Relaxed surfaces of Ni4SiTe7 (P3m1)

Miller indices refer to the conventional cell with roughly a = 7.6 Å, c = 5.5 Å. A slab's termination, or an adsorbate's site, needn't be the most stable one. Unless it was free, the lattice is the bulk crystal's, which may come from another functional.

A (0001) slab (8 Ni, 2 Si and 14 Te atoms), relaxed in r2SCAN with the first 8 atoms held:
24
Lattice="7.6439 0 0 -3.822 6.6198 0 0 0 22.5567" pbc="T T F"
Si 3.822 2.207 9.323
Te 0 2.243 9.915
Te -1.88 5.498 9.915
Te 1.88 5.498 9.915
Te 0 4.413 12.641
Te 1.924 1.111 12.843
Te 5.719 1.111 12.843
Te 3.822 4.398 12.843
Te 0 4.413 7.138
Te 1.927 1.113 7.325
Te 5.717 1.113 7.325
Te 3.822 4.394 7.325
Ni 0 0 8.64
Ni -1.888 3.323 8.595
Ni 1.888 3.323 8.595
Ni 0 6.594 8.595
Ni 0 0 14.139
Ni -1.88 3.328 14.104
Ni 1.88 3.328 14.104
Ni 0 6.584 14.104
Si 3.822 2.207 14.797
Te 0 2.228 15.447
Te -1.892 5.506 15.447
Te 1.892 5.506 15.447

A (0001) slab (16 Ni, 4 Si and 28 Te atoms), relaxed in r2SCAN with the first 16 atoms held:
48
Lattice="7.6439 0 0 0 13.2396 0 0 0 25.2825" pbc="T T F"
Te 0 4.413 12.641
Te 3.822 11.033 12.641
Te 1.924 1.111 12.843
Te 5.719 1.111 12.843
Te 3.822 4.398 12.843
Te 1.898 7.731 12.843
Te 5.746 7.731 12.843
Te 0 11.018 12.843
Ni 0 0 14.144
Ni 1.893 3.32 14.097
Ni 5.751 3.32 14.097
Ni 0 6.599 14.097
Ni 3.822 6.62 14.144
Ni 1.929 9.94 14.097
Ni 5.715 9.94 14.097
Ni 3.822 13.219 14.097
Te 3.822 10.959 7.077
Te 1.918 1.105 7.347
Te 5.726 1.105 7.347
Te 1.88 7.635 7.337
Te 5.764 7.635 7.337
Te 0 10.969 7.289
Te 3.822 4.332 7.394
Ni 1.946 9.893 8.558
Ni 5.698 9.893 8.558
Ni 3.822 13.12 8.558
Ni 0 13.176 8.646
Ni 1.99 3.216 8.727
Ni 5.654 3.216 8.727
Ni 3.822 6.584 8.672
Ni 0 6.672 8.699
Si 0 8.887 9.327
Si 3.822 2.023 9.444
Te 0 2.216 9.898
Te 1.839 5.455 9.889
Te 5.805 5.455 9.889
Te 3.822 8.832 9.896
Te 1.941 12.037 9.893
Te 5.703 12.037 9.893
Si 3.822 2.211 14.773
Si 0 8.821 14.779
Te 3.822 8.841 15.428
Te 1.928 12.134 15.435
Te 5.716 12.134 15.435
Te 0 2.35 15.524
Te 1.855 5.481 15.457
Te 5.789 5.481 15.457
Te 0 4.287 17.711
